Relaxed point defects in GeO (P212121)

Each is one defect in a periodic cell, named by the atoms that it adds and removes. Nearby atoms may have rearranged, and its site needn't be the most stable one. Unless it was free, the lattice is the bulk crystal's, which may come from another functional.

One O vacancy (Ge32O31, charge +2), loosely relaxed in r2SCAN:
63
Lattice="0 10.0658 0 -9.2443 5.0329 0 0 0 10.6061" pbc="T T T"
Ge -5.2 7.565 0.135
Ge -5.198 12.565 0.142
Ge -0.597 7.556 0.171
Ge -9.044 8.284 0.179
O -6.004 4.151 0.608
O -1.303 4.227 0.675
O -5.836 9.346 0.699
O -1.355 9.264 0.7
O -4.626 7.622 1.992
O -9.094 7.709 1.975
O -4.677 12.607 1.959
O -0.002 7.665 2.056
Ge -1.339 3.779 2.646
Ge -5.992 3.912 2.602
Ge -7.946 6.3 2.674
Ge -3.316 6.417 2.663
Ge -1.376 8.945 2.662
Ge -5.929 8.953 2.655
Ge -8.047 11.384 2.714
Ge -3.298 11.441 2.654
O -4.653 5.075 3.266
O -4.637 10.155 3.322
O -0.148 0.168 3.363
O -0.123 5.067 3.416
O -7.88 6.72 4.581
O -3.333 6.711 4.609
O -7.938 11.695 4.629
O -3.229 11.721 4.619
Ge -4.074 4.978 5.134
Ge -8.707 5.043 5.21
Ge -4.027 10.026 5.155
Ge -6.314 7.494 5.333
Ge -8.791 10.065 5.26
Ge -1.854 7.569 5.44
Ge -6.406 12.548 5.398
Ge -1.758 2.508 5.461
O -5.619 5.783 5.943
O -1.051 5.843 6.012
O -5.561 10.856 5.96
O -0.908 0.869 6.119
O -6.958 7.496 7.177
O -2.414 2.401 7.298
O -2.463 7.405 7.3
O -6.99 12.411 7.261
Ge -8.093 8.825 7.803
Ge -5.532 11.236 7.845
Ge -5.654 6.089 7.878
Ge -8.314 13.61 7.937
Ge -1.079 1.188 8.043
Ge -3.676 3.637 7.972
Ge -1.084 6.202 7.95
Ge -3.671 8.685 7.983
O -6.982 4.892 8.522
O -2.293 4.879 8.633
O -2.288 9.918 8.631
O -6.755 9.957 8.644
O -3.69 3.242 9.934
O -3.651 8.308 9.93
O -8.31 13.347 9.914
Ge -7.535 5.005 10.396
Ge -2.881 4.99 10.463
Ge -2.904 10.012 10.489
Ge -7.071 10.489 10.505

One O vacancy (Ge32O31, charge +1, atomic moments summing to 0.6 μB), loosely relaxed in r2SCAN:
63
Lattice="0 10.0658 0 -9.2443 5.0329 0 0 0 10.6061" pbc="T T T"
Ge -0.066 3.004 0.064
Ge -5.199 7.556 0.136
Ge -5.208 12.598 0.127
Ge -0.548 7.581 0.165
O -5.974 4.245 0.646
O -1.327 4.296 0.734
O -5.944 9.299 0.661
O -1.344 9.274 0.713
O -4.656 2.607 1.984
O -9.123 7.707 1.973
O -4.634 7.667 1.994
O -9.224 12.704 2.056
Ge -1.333 3.785 2.638
Ge -5.975 3.95 2.6
Ge -7.957 6.344 2.649
Ge -5.967 8.981 2.633
Ge -3.309 6.47 2.661
Ge -1.365 8.942 2.654
Ge -8.036 11.373 2.711
Ge -3.316 11.488 2.663
O -0.14 0.171 3.33
O -4.641 5.127 3.266
O -4.669 10.186 3.309
O -0.132 5.083 3.421
O -7.883 6.721 4.575
O -3.3 6.725 4.622
O -7.915 11.686 4.637
O -3.261 11.743 4.64
Ge -4.039 4.98 5.116
Ge -4.048 10.03 5.143
Ge -8.709 5.026 5.168
Ge -6.304 7.475 5.313
Ge -8.785 10.062 5.255
Ge -6.382 12.53 5.425
Ge -1.761 2.497 5.476
Ge -1.824 7.575 5.458
O -5.588 5.771 5.93
O -0.942 0.819 6.04
O -1.029 5.852 6.029
O -5.579 10.829 5.978
O -6.94 7.457 7.154
O -2.342 2.388 7.345
O -2.424 7.419 7.325
O -6.971 12.41 7.293
Ge -8.151 8.733 7.761
Ge -5.602 6.106 7.86
Ge -5.565 11.172 7.898
Ge -0.998 1.107 7.997
Ge -3.603 3.635 8.013
Ge -1.039 6.217 7.973
Ge -3.655 8.692 8.001
Ge -8.258 13.653 7.962
O -6.896 4.899 8.54
O -6.856 9.893 8.59
O -2.266 9.918 8.647
O -2.235 4.905 8.666
O -3.663 8.339 9.943
O -8.286 13.424 9.927
O -3.64 3.304 9.954
Ge -7.479 5.077 10.405
Ge -2.883 5.031 10.497
Ge -2.886 10.042 10.498
Ge -7.404 10.167 10.457

One Ge vacancy (Ge31O32, charge -2), loosely relaxed in r2SCAN:
63
Lattice="0 10.0658 0 -9.2443 5.0329 0 0 0 10.6061" pbc="T T T"
Ge -5.191 12.637 0.145
Ge -0.468 2.454 0.214
Ge -5.268 7.534 0.155
Ge -0.513 7.543 0.153
O -5.994 9.274 0.639
O -1.306 4.191 0.715
O -6.011 4.272 0.678
O -1.407 9.177 0.68
O -4.617 2.691 1.981
O -9.001 7.737 2.006
O -4.67 7.673 2.002
O -9.098 12.791 1.992
Ge -6.028 3.994 2.631
Ge -5.958 9.06 2.632
Ge -3.246 11.599 2.63
Ge -1.188 3.834 2.659
Ge -3.311 6.497 2.671
Ge -1.337 8.903 2.67
Ge -7.891 11.497 2.696
Ge -8.103 6.167 2.881
O -0.456 0.303 3.2
O -4.574 10.209 3.22
O -4.692 5.174 3.283
O -0.058 5.246 3.336
O -3.296 6.748 4.616
O -7.909 6.837 4.579
O -7.85 11.827 4.635
O -3.238 11.769 4.599
Ge -4.069 5.018 5.13
Ge -3.983 10.051 5.089
Ge -8.685 10.112 5.182
Ge -6.41 7.524 5.331
Ge -1.782 7.618 5.43
Ge -6.282 12.564 5.44
Ge -1.576 2.237 5.452
O -5.613 5.797 5.948
O -0.964 5.866 6.002
O -5.52 10.865 5.953
O -1.263 10.634 6.176
O -6.978 7.425 7.254
O -2.38 7.422 7.32
O -6.895 12.431 7.302
O -2.308 2.445 7.398
Ge -1.026 1.023 7.935
Ge -5.608 6.168 7.853
Ge -0.983 6.199 7.928
Ge -8.277 8.604 7.931
Ge -5.566 11.116 7.922
Ge -8.199 13.704 7.917
Ge -3.56 3.664 7.984
Ge -3.654 8.654 7.994
O -6.839 4.901 8.568
O -6.904 9.926 8.561
O -2.209 4.94 8.657
O -2.303 9.883 8.7
O -8.275 8.342 9.891
O -3.734 8.3 9.934
O -8.31 13.452 9.866
O -3.641 3.341 9.951
Ge -7.489 5.107 10.411
Ge -7.515 10.055 10.412
Ge -2.813 5.025 10.515
Ge -2.921 9.998 10.517

One interstitial O atom (Ge32O33, charge -2), loosely relaxed in r2SCAN:
65
Lattice="0 10.0658 0 -9.2443 5.0329 0 0 0 10.6061" pbc="T T T"
Ge -0.469 7.656 0.138
Ge -0.487 2.253 0.212
Ge -5.155 7.52 0.159
Ge -5.271 12.586 0.28
O -1.415 4.335 0.69
O -8.451 5.837 0.747
O -6.012 9.218 0.686
O -1.448 9.225 0.726
O -6.052 4.24 0.82
O -4.547 7.739 2.014
O -9.16 7.853 2.001
O -9.083 12.867 1.991
O -4.626 2.67 2.102
Ge -1.315 4.003 2.557
Ge -7.982 6.41 2.551
Ge -5.949 8.963 2.649
Ge -5.958 4.061 2.747
Ge -3.217 6.537 2.66
Ge -1.26 9.027 2.677
Ge -7.898 11.533 2.693
Ge -3.298 11.525 2.709
O -0.154 0.336 3.279
O -4.551 5.206 3.28
O -0.075 5.31 3.299
O -4.646 10.209 3.32
O -3.178 6.785 4.603
O -3.221 11.729 4.663
O -7.83 11.769 4.653
O -7.904 6.77 4.913
Ge -3.966 5.097 5.147
Ge -8.695 10.073 5.139
Ge -4.04 10.006 5.159
Ge -8.569 5.047 5.259
Ge -1.688 2.45 5.499
Ge -6.344 7.564 5.488
Ge -1.706 7.598 5.525
Ge -6.315 12.549 5.52
O -5.474 5.906 5.88
O -0.95 5.853 6.009
O -5.529 10.827 6.028
O -0.917 0.763 6.124
O -7.589 4.893 7.338
O -2.372 2.337 7.354
O -2.422 7.339 7.353
O -6.766 7.467 7.431
O -6.954 12.327 7.353
Ge -5.977 5.71 7.831
Ge -8.467 13.395 7.844
Ge -0.981 1.168 8.018
Ge -3.733 3.519 8.021
Ge -1.06 6.033 7.973
Ge -8.236 8.507 8
Ge -3.592 8.697 7.992
Ge -5.627 11.054 7.993
O -2.429 4.831 8.606
O -6.977 9.898 8.658
O -2.201 9.899 8.663
O -8.26 13.582 9.783
O -8.301 8.24 9.928
O -3.687 8.375 9.911
O -3.782 3.313 10.004
Ge -7.22 5.149 10.201
Ge -2.949 5.017 10.493
Ge -7.589 9.955 10.505
Ge -2.889 10.094 10.488

One interstitial Ge atom (Ge33O32, charge +4), loosely relaxed in r2SCAN:
65
Lattice="0 10.0658 0 -9.2443 5.0329 0 0 0 10.6061" pbc="T T T"
Ge -5.073 12.588 0.085
Ge -0.342 2.364 0.159
Ge -0.595 7.6 0.204
O -5.681 8.701 0.637
O -1.245 4.053 0.719
O -5.964 4.172 0.681
O -1.338 9.303 0.686
O -3.947 7.406 1.895
O -4.617 2.581 1.998
O -8.776 7.662 1.978
O -0.165 7.713 2.132
Ge -7.943 9.367 2.446
Ge -5.529 8.347 2.545
Ge -5.991 3.842 2.552
Ge -1.692 3.762 2.613
Ge -3.426 11.282 2.634
Ge -3.261 5.913 2.727
Ge -7.765 6.192 2.738
Ge -1.443 9.148 2.653
Ge -7.793 12.023 2.69
O -4.791 9.957 3.197
O -0.278 4.819 3.349
O -0.091 0.199 3.351
O -4.824 5.042 3.368
O -3.245 6.506 4.521
O -3.455 11.598 4.528
O -7.865 6.733 4.585
O -7.989 11.823 4.582
Ge -4.311 9.926 5.128
Ge -8.767 10.122 5.207
Ge -2.16 2.648 5.349
Ge -4.272 4.973 5.284
Ge -8.883 5.191 5.261
Ge -1.874 7.578 5.317
Ge -6.469 7.674 5.419
Ge -6.469 12.606 5.492
O -1.07 1.151 6.009
O -5.611 6.033 6.03
O -0.985 5.963 5.983
O -5.704 10.904 5.979
O -2.688 2.571 7.237
O -7.118 7.535 7.237
O -2.441 7.522 7.178
O -7.014 12.495 7.335
Ge -1.177 1.571 7.896
Ge -1.022 6.368 7.891
Ge -3.503 8.924 7.874
Ge -5.61 11.229 7.937
Ge -3.701 3.962 8.023
Ge -5.803 6.283 7.959
Ge -8.297 8.811 7.978
Ge -8.329 13.683 8.016
O -2.108 10.126 8.543
O -7.031 5.011 8.635
O -2.201 5.044 8.617
O -6.823 9.957 8.684
O -8.187 8.277 9.844
O -3.401 8.424 9.75
O -3.626 3.509 9.916
O -8.299 13.411 10.009
Ge -2.747 10.166 10.402
Ge -7.503 5.016 10.505
Ge -2.608 5.063 10.492
Ge -7.13 9.718 10.535
Ge -4.567 7.215 10.561

One interstitial Ge atom (Ge33O32, charge +2), loosely relaxed in r2SCAN:
65
Lattice="0 10.0658 0 -9.2443 5.0329 0 0 0 10.6061" pbc="T T T"
Ge -0.622 7.545 0.124
Ge -5.218 7.714 0.133
Ge -4.968 12.681 0.102
O -5.95 4.222 0.623
O -1.383 9.22 0.648
O -5.674 9.527 0.8
O -1.28 4.45 0.902
Ge -8.659 9.058 0.921
O -9.133 7.358 1.708
O -4.568 2.664 1.968
O -0.095 7.599 2.007
O -4.573 7.668 2.013
Ge -6.043 3.82 2.604
Ge -1.406 8.948 2.623
Ge -1.803 4.291 2.746
Ge -7.869 6.256 2.659
Ge -3.537 6.319 2.739
Ge -5.923 8.992 2.664
Ge -8.065 11.431 2.726
Ge -3.318 11.424 2.674
O -0.05 0.041 3.274
O -4.916 5.147 3.372
O -0.263 5.148 3.398
O -4.717 10.235 3.375
O -7.909 6.664 4.572
O -3.391 6.677 4.614
O -7.947 11.676 4.641
O -3.247 11.765 4.604
Ge -8.696 4.956 5.131
Ge -4.244 4.969 5.232
Ge -8.791 9.944 5.19
Ge -4.044 10.066 5.185
Ge -1.703 2.493 5.38
Ge -1.824 7.472 5.384
Ge -6.426 12.532 5.397
Ge -6.477 7.576 5.464
O -0.98 0.753 5.916
O -1.021 5.774 6.01
O -5.574 10.872 5.989
O -5.69 5.862 6.071
O -2.392 7.397 7.241
O -2.24 2.423 7.268
O -6.95 12.446 7.284
O -7.066 7.495 7.355
Ge -1.007 1.009 7.829
Ge -0.926 6.238 7.885
Ge -3.681 8.607 7.904
Ge -5.502 11.252 7.886
Ge -8.28 13.634 7.912
Ge -3.468 3.697 7.982
Ge -5.683 6.24 7.971
Ge -8.148 8.885 8.106
O -2.312 9.897 8.503
O -6.907 4.9 8.601
O -2.1 4.956 8.639
O -6.674 10.009 8.804
O -8.529 8.111 9.871
O -3.672 8.362 9.888
O -8.311 13.371 9.915
O -3.481 3.424 9.96
Ge -7.461 4.92 10.385
Ge -2.736 5.207 10.43
Ge -2.888 10.08 10.368
Ge -0.288 1.548 10.488
Ge -6.875 10.78 10.597

O in place of one Ge atom (Ge31O33, charge -2), loosely relaxed in r2SCAN:
64
Lattice="0 10.0658 0 -9.2443 5.0329 0 0 0 10.6061" pbc="T T T"
Ge -0.512 2.403 0.143
Ge -0.537 7.428 0.108
Ge -5.155 7.451 0.185
Ge -5.146 12.418 0.225
O -6.004 4.065 0.684
O -6.018 9.105 0.706
O -1.416 4.068 0.825
O -1.299 9.128 0.771
O -9.032 12.657 1.937
O -4.478 2.647 2.044
O -9.011 7.653 1.987
O -4.504 7.635 2.08
Ge -7.776 6.355 2.566
Ge -1.163 8.82 2.649
Ge -5.861 8.947 2.614
Ge -7.813 11.377 2.577
Ge -1.127 3.755 2.708
Ge -5.833 3.918 2.664
Ge -3.201 11.471 2.728
Ge -3.179 6.469 2.764
O -9.203 5.154 3.224
O -9.23 10.192 3.243
O -4.569 10.182 3.297
O -4.481 5.086 3.391
O -7.774 6.777 4.424
O -7.825 11.837 4.505
O -3.278 11.801 4.63
O -3.156 6.732 4.694
Ge -8.784 5.26 5.131
Ge -8.587 10.158 5.143
Ge -4.032 5.139 5.28
Ge -4.078 10.14 5.251
Ge -6.5 7.708 5.458
Ge -6.403 12.663 5.464
Ge -2.053 2.791 5.678
Ge -1.73 7.642 5.702
O -0.768 1.426 5.868
O -5.559 5.971 5.936
O -0.811 5.974 6.006
O -5.578 11.001 6.012
O -0.541 3.683 7.05
O -7.364 7.201 7.083
O -2.898 2.372 7.224
O -7.15 12.45 7.23
O -2.506 7.438 7.354
Ge -9.208 7.08 7.754
Ge -0.718 5.354 7.93
Ge -5.855 6.255 7.894
Ge -8.414 13.711 7.92
Ge -5.703 11.297 8.005
Ge -3.865 3.661 8.062
Ge -3.488 8.835 8.081
O -6.994 4.873 8.58
O -6.748 9.986 8.642
O -2.382 4.8 8.706
O -2.113 9.821 8.834
O -8.4 8.294 9.88
O -8.311 13.298 9.853
O -3.726 3.248 9.982
O -3.706 8.304 9.997
Ge -7.565 9.91 10.305
Ge -7.507 4.905 10.464
Ge -2.771 10.014 10.52
Ge -2.899 4.928 10.56

O in place of one Ge atom (Ge31O33, charge -4), loosely relaxed in r2SCAN:
64
Lattice="0 10.0658 0 -9.2443 5.0329 0 0 0 10.6061" pbc="T T T"
Ge -5.218 12.651 0.149
Ge -0.406 2.432 0.155
Ge -5.308 7.551 0.177
Ge -0.571 7.622 0.211
O -5.974 4.322 0.638
O -6.01 9.304 0.64
O -1.283 4.172 0.717
O -1.503 9.236 0.757
O -4.619 2.726 1.994
O -8.958 7.725 1.954
O -4.734 7.697 2.041
O -0.029 7.745 2.117
Ge -1.153 3.78 2.644
Ge -6.028 4.022 2.596
Ge -6.002 9.132 2.639
Ge -7.957 11.529 2.634
Ge -3.345 6.542 2.679
Ge -3.29 11.592 2.664
Ge -1.418 8.973 2.754
Ge -8.087 6.149 2.873
O -0.464 0.355 3.222
O -4.622 10.241 3.237
O -4.697 5.195 3.289
O -0.046 5.185 3.317
O -7.869 6.959 4.5
O -7.878 11.849 4.501
O -3.231 6.699 4.615
O -3.24 11.751 4.609
Ge -4.047 4.968 5.124
Ge -3.996 10.001 5.121
Ge -8.605 10.176 5.169
Ge -6.353 7.541 5.305
Ge -6.549 13.026 5.318
Ge -1.618 2.236 5.48
Ge -1.769 7.619 5.467
O -7.788 4.242 5.742
O -5.48 5.875 5.969
O -0.899 5.896 6.01
O -5.473 10.675 5.977
O -1.304 10.632 6.194
O -7.007 12.364 7.126
O -6.969 7.424 7.201
O -2.324 2.452 7.425
O -2.355 7.376 7.368
Ge -8.282 13.859 7.43
Ge -5.616 11.236 7.739
Ge -5.645 6.143 7.879
Ge -8.22 8.662 7.879
Ge -1.042 0.994 7.955
Ge -3.583 3.655 8.001
Ge -0.93 6.177 7.975
Ge -3.654 8.599 8.012
O -6.908 4.862 8.475
O -6.834 9.908 8.517
O -2.213 4.93 8.683
O -2.34 9.886 8.727
O -8.252 8.372 9.837
O -3.651 3.332 9.951
O -3.753 8.301 9.971
O -8.307 13.419 10.179
Ge -7.566 5.023 10.345
Ge -7.482 10.118 10.337
Ge -2.795 5.011 10.526
Ge -2.989 10.026 10.529

O in place of one Ge atom (Ge31O33, charge -3, atomic moments summing to 0.8 μB), loosely relaxed in r2SCAN:
64
Lattice="0 10.0658 0 -9.2443 5.0329 0 0 0 10.6061" pbc="T T T"
Ge -0.35 2.37 0.13
Ge -5.305 7.56 0.169
Ge -0.57 7.604 0.177
Ge -5.208 12.637 0.175
O -6.002 9.312 0.626
O -1.225 4.111 0.731
O -5.995 4.294 0.68
O -1.496 9.215 0.751
O -8.882 7.626 1.944
O -4.636 2.741 2.037
O -4.748 7.709 2.044
O -0.039 7.696 2.09
Ge -1.094 3.688 2.633
Ge -5.998 4.054 2.622
Ge -6 9.149 2.63
Ge -7.984 11.483 2.629
Ge -3.343 6.583 2.675
Ge -1.425 8.925 2.724
Ge -3.296 11.592 2.676
Ge -8.091 6.077 2.911
O -0.455 0.288 3.223
O -4.614 10.241 3.249
O -0.04 5.134 3.302
O -4.702 5.225 3.295
O -7.836 6.955 4.47
O -7.945 11.833 4.503
O -3.23 6.707 4.618
O -3.232 11.771 4.604
Ge -4.049 5.01 5.134
Ge -4.018 10.046 5.138
Ge -8.656 10.131 5.175
Ge -6.341 7.566 5.308
Ge -6.639 12.988 5.271
Ge -1.635 2.279 5.509
Ge -1.762 7.614 5.479
O -7.777 4.282 5.717
O -5.492 10.817 5.933
O -5.477 5.909 5.972
O -0.932 5.877 6.004
O -1.304 10.663 6.185
O -7 12.433 7.099
O -6.972 7.444 7.19
O -2.336 2.462 7.439
O -2.359 7.38 7.365
Ge -8.268 13.921 7.425
Ge -5.636 11.273 7.736
Ge -5.646 6.179 7.887
Ge -8.235 8.664 7.874
Ge -1.045 0.997 7.952
Ge -3.585 3.67 8.034
Ge -0.941 6.171 7.982
Ge -3.655 8.608 8.009
O -6.913 4.896 8.493
O -6.864 9.947 8.494
O -2.211 4.934 8.715
O -2.339 9.889 8.724
O -8.218 8.352 9.822
O -3.649 3.333 9.983
O -3.748 8.3 9.967
O -8.314 13.416 10.14
Ge -7.483 10.11 10.331
Ge -7.571 5.007 10.361
Ge -2.984 10.022 10.528
Ge -2.745 4.983 10.572

Ge in place of one O atom (Ge33O31, charge +2), loosely relaxed in r2SCAN:
64
Lattice="0 10.0658 0 -9.2443 5.0329 0 0 0 10.6061" pbc="T T T"
Ge -5.167 7.653 0.104
Ge -5.191 12.67 0.087
Ge -0.619 7.691 0.174
O -6.015 4.317 0.578
Ge -1.36 2.35 0.691
O -5.934 9.383 0.697
O -1.484 4.273 0.811
O -1.368 9.371 0.791
O -4.657 2.651 1.911
O -4.669 7.717 2.001
O -0.039 7.702 2.049
O -0.417 2.602 2.367
Ge -5.998 3.962 2.595
Ge -6.082 8.933 2.618
Ge -3.473 11.294 2.566
Ge -8.194 6.485 2.674
Ge -3.356 6.502 2.658
Ge -1.42 8.939 2.729
Ge -7.99 11.504 2.675
Ge -1.53 4.199 2.821
O -4.735 5.205 3.246
O -0.059 5.216 3.363
O -4.892 10.229 3.354
O -0.146 10.141 3.452
O -3.16 11.596 4.528
O -7.841 6.662 4.572
O -3.234 6.655 4.618
O -7.828 11.741 4.625
Ge -4.026 4.923 5.054
Ge -4.063 9.919 5.089
Ge -8.596 4.977 5.205
Ge -6.241 7.455 5.229
Ge -8.639 10.053 5.192
Ge -1.729 2.449 5.368
Ge -6.274 12.509 5.381
Ge -1.739 7.492 5.452
O -5.533 5.764 5.894
O -0.914 5.803 6.027
O -5.482 10.814 5.988
O -0.806 0.831 6.16
O -6.773 7.523 7.08
O -2.294 2.416 7.32
O -2.296 7.407 7.34
O -6.87 12.386 7.25
Ge -5.518 6.13 7.785
Ge -7.911 8.821 7.842
Ge -5.391 11.218 7.862
Ge -8.221 13.553 7.85
Ge -1.037 1.19 7.978
Ge -3.533 3.742 7.954
Ge -0.894 6.165 7.96
Ge -3.481 8.731 8.001
O -6.816 4.848 8.424
O -2.134 4.891 8.668
O -6.562 9.939 8.682
O -2.092 9.956 8.706
Ge -8.622 7.219 9.72
O -3.713 3.417 9.899
O -3.613 8.422 9.93
O -8.31 13.497 9.917
Ge -7.412 5.039 10.198
Ge -2.865 5.162 10.463
Ge -7.104 10.554 10.461
Ge -2.909 10.161 10.578

Ge in place of one O atom (Ge33O31, charge +4), loosely relaxed in r2SCAN:
64
Lattice="0 10.0658 0 -9.2443 5.0329 0 0 0 10.6061" pbc="T T T"
Ge -0.616 7.544 0.132
Ge -5.03 12.537 0.089
Ge -7.648 7.101 0.272
Ge -5.191 7.872 0.264
Ge -1.067 2.539 0.412
O -5.874 4.142 0.534
O -1.33 9.262 0.668
O -1.431 4.311 0.762
O -5.786 9.575 0.781
O -4.523 2.57 1.921
O -0.08 7.557 2.012
O -4.753 7.706 2.059
O -0.641 2.531 2.332
Ge -5.901 3.814 2.605
Ge -1.388 8.919 2.611
Ge -3.358 11.261 2.641
Ge -3.408 6.468 2.65
Ge -8.354 6.58 2.676
Ge -6.087 9.104 2.715
Ge -7.988 11.447 2.717
Ge -1.546 4.221 2.885
O -9.223 5.037 3.257
O -4.754 5.155 3.263
O -4.767 10.202 3.416
O -9.206 10.085 3.462
O -7.851 6.721 4.443
O -3.189 11.702 4.536
O -3.325 6.726 4.569
O -7.877 11.768 4.643
Ge -8.63 4.99 5.147
Ge -4.085 5.001 5.112
Ge -4.004 10.042 5.19
Ge -6.306 7.555 5.277
Ge -8.688 10.154 5.311
Ge -1.716 2.494 5.362
Ge -1.824 7.56 5.396
Ge -6.323 12.569 5.396
O -0.867 0.827 5.948
O -5.6 5.872 5.937
O -1.024 5.842 5.982
O -5.505 10.887 5.979
O -6.961 7.561 7.102
O -2.3 2.399 7.215
O -6.943 12.4 7.242
O -2.437 7.407 7.252
Ge -5.651 6.217 7.819
Ge -8.311 13.56 7.813
Ge -0.972 1.119 7.891
Ge -3.556 3.64 7.918
Ge -1.046 6.223 7.911
Ge -3.644 8.692 7.918
Ge -8.06 8.874 7.869
Ge -5.469 11.253 7.862
O -6.905 4.861 8.404
O -2.234 4.922 8.61
O -2.231 9.881 8.556
O -6.669 9.96 8.684
O -3.569 3.276 9.896
O -8.306 13.398 9.866
O -3.715 8.399 9.964
Ge -7.285 4.802 10.207
Ge -2.898 5.12 10.422
Ge -2.783 10.129 10.39
Ge -7.051 10.674 10.484

Ge in place of one O atom (Ge33O31, charge -2), loosely relaxed in r2SCAN:
64
Lattice="0 10.0658 0 -9.2443 5.0329 0 0 0 10.6061" pbc="T T T"
Ge -7.662 9.915 0.024
Ge -0.519 7.597 0.083
Ge -5.261 7.643 0.182
Ge -5.149 12.535 0.176
O -1.509 4.3 0.616
O -5.96 4.19 0.721
O -1.352 9.298 0.658
O -5.927 9.388 0.678
O -4.458 2.647 1.942
O -9.137 12.832 1.921
Ge -8.615 8.103 2
O -4.78 7.678 2.06
Ge -6.108 3.911 2.65
Ge -1.517 4.105 2.646
Ge -1.411 8.85 2.581
Ge -3.161 11.57 2.64
Ge -7.896 5.946 2.737
Ge -3.448 6.405 2.659
Ge -5.989 9.16 2.664
Ge -8.01 11.478 2.684
O -4.498 10.258 3.263
O -4.832 5.167 3.374
O -0.399 5.606 3.385
O -0.231 10.082 3.399
O -3.29 6.66 4.614
O -7.851 11.732 4.644
O -3.166 1.735 4.654
O -7.767 6.318 4.661
Ge -8.813 10.032 5.043
Ge -4.052 4.919 5.138
Ge -3.971 10.103 5.115
Ge -8.825 14.83 5.238
Ge -6.374 7.356 5.362
Ge -1.788 7.492 5.408
Ge -6.348 12.551 5.442
Ge -1.614 2.454 5.465
O -0.945 0.735 6.034
O -0.992 5.828 6.025
O -5.518 10.867 5.958
O -5.484 5.787 6.088
O -6.993 7.393 7.219
O -2.216 2.389 7.333
O -2.329 7.455 7.308
O -6.943 12.424 7.319
Ge -8.124 8.839 7.812
Ge -3.602 3.539 7.924
Ge -0.993 6.126 7.941
Ge -5.562 11.158 7.943
Ge -5.593 6.247 7.969
Ge -3.632 8.649 8.001
Ge -8.154 13.731 7.988
Ge -0.939 1.08 8.073
O -6.766 4.896 8.628
O -2.322 4.929 8.556
O -6.766 9.902 8.566
O -2.289 9.948 8.667
O -8.374 8.372 9.629
O -3.711 3.34 9.861
O -8.234 13.429 9.91
O -3.691 8.38 9.966
Ge -3 5.068 10.393
Ge -7.409 5.071 10.492
Ge -2.892 10.103 10.487
Ge -0.661 2.562 10.584

Ge in place of one O atom (Ge33O31, charge -4), loosely relaxed in r2SCAN:
64
Lattice="0 10.0658 0 -9.2443 5.0329 0 0 0 10.6061" pbc="T T T"
Ge -0.362 7.232 0.163
Ge -5.064 12.53 0.254
Ge -5.076 7.541 0.414
Ge -0.864 2.192 0.489
O -5.934 4.186 0.748
O -1.274 8.934 0.683
O -1.426 4.038 0.777
O -5.733 9.4 0.843
O -4.221 2.401 1.89
O -8.87 12.61 1.915
O -4.289 7.596 2.081
O -0.078 2.479 2.23
Ge -6.374 4.427 2.64
Ge -7.549 6.959 2.553
Ge -3.268 11.07 2.557
Ge -7.242 11.953 2.623
Ge -3.228 6.239 2.657
Ge -1.163 8.592 2.659
Ge -6.381 9.41 2.672
Ge -1.482 3.919 2.788
O -4.727 5.061 3.286
O -0.236 5.13 3.323
O -0.16 9.935 3.362
O -4.794 10.126 3.413
O -7.842 6.78 4.438
O -3.262 6.66 4.549
O -7.793 11.886 4.503
O -3.185 11.6 4.576
Ge -8.596 5.054 5.011
Ge -8.677 10.163 4.977
Ge -4.199 5.04 5.187
Ge -4.118 10.005 5.203
Ge -6.316 7.575 5.338
Ge -1.75 2.421 5.411
Ge -1.894 7.608 5.444
Ge -6.338 12.713 5.438
O -5.63 5.944 5.88
O -0.935 5.975 5.913
O -0.869 0.786 5.965
O -5.56 10.98 6.003
O -7.288 7.665 6.965
O -2.343 2.286 7.293
O -2.546 7.321 7.267
O -6.964 12.561 7.262
Ge -0.958 6.137 7.835
Ge -8.319 9.078 7.779
Ge -0.986 0.972 7.922
Ge -5.538 11.327 7.928
Ge -3.594 3.584 7.956
Ge -3.746 8.576 8.035
Ge -8.266 13.748 7.959
O -2.174 4.836 8.549
Ge -6.259 6.768 8.455
O -2.274 9.808 8.578
O -6.798 10.109 8.584
O -6.959 4.942 8.727
O -8.237 13.216 9.834
O -3.625 3.329 9.894
Ge -8.095 7.832 9.888
O -3.624 8.255 9.948
Ge -2.763 4.988 10.454
Ge -2.73 9.902 10.535
Ge -7.336 10.079 10.517
Ge -7.576 4.843 10.566

Ge in place of one O atom (Ge33O31, charge +3, atomic moments summing to 0.7 μB), loosely relaxed in r2SCAN:
64
Lattice="0 10.0658 0 -9.2443 5.0329 0 0 0 10.6061" pbc="T T T"
Ge -5.21 7.662 0.09
Ge -5.204 12.674 0.098
Ge -0.609 7.631 0.172
O -6.019 4.32 0.57
Ge -1.328 2.385 0.744
O -5.913 9.41 0.673
O -1.357 9.321 0.754
O -1.53 4.253 0.868
O -4.675 2.669 1.927
O -4.695 7.706 1.975
O -0.053 7.663 2.058
O -0.43 2.605 2.401
Ge -6.013 3.988 2.602
Ge -6.051 8.981 2.598
Ge -3.432 11.401 2.608
Ge -8.184 6.48 2.686
Ge -3.376 6.506 2.655
Ge -1.405 8.931 2.715
Ge -7.969 11.502 2.688
Ge -1.521 4.223 2.903
O -4.736 5.208 3.256
O -4.784 10.227 3.31
O 0.001 5.179 3.416
O -0.123 10.129 3.441
O -3.144 11.639 4.544
O -7.841 6.675 4.572
O -3.253 6.677 4.616
O -7.81 11.764 4.634
Ge -4.029 4.939 5.068
Ge -4.022 9.939 5.085
Ge -8.586 4.979 5.206
Ge -6.235 7.46 5.239
Ge -8.61 10.112 5.241
Ge -1.706 2.476 5.391
Ge -1.752 7.5 5.442
Ge -6.243 12.533 5.375
O -5.546 5.767 5.905
O -0.92 5.808 6.021
O -5.46 10.83 5.962
O -0.804 0.837 6.153
O -6.791 7.54 7.09
O -6.84 12.407 7.239
O -2.306 2.407 7.321
O -2.322 7.378 7.327
Ge -5.529 6.116 7.795
Ge -7.923 8.854 7.79
Ge -5.383 11.216 7.845
Ge -8.224 13.533 7.837
Ge -1.071 1.161 7.96
Ge -3.54 3.733 7.974
Ge -0.922 6.166 7.962
Ge -3.526 8.684 7.965
O -6.864 4.871 8.424
O -6.604 9.958 8.643
O -2.138 4.878 8.685
O -2.107 9.902 8.662
Ge -8.655 7.181 9.704
O -3.695 3.378 9.923
O -3.636 8.392 9.913
O -8.305 13.451 9.913
Ge -7.443 5.003 10.209
Ge -7.106 10.575 10.448
Ge -2.887 5.155 10.474
Ge -2.88 10.087 10.5
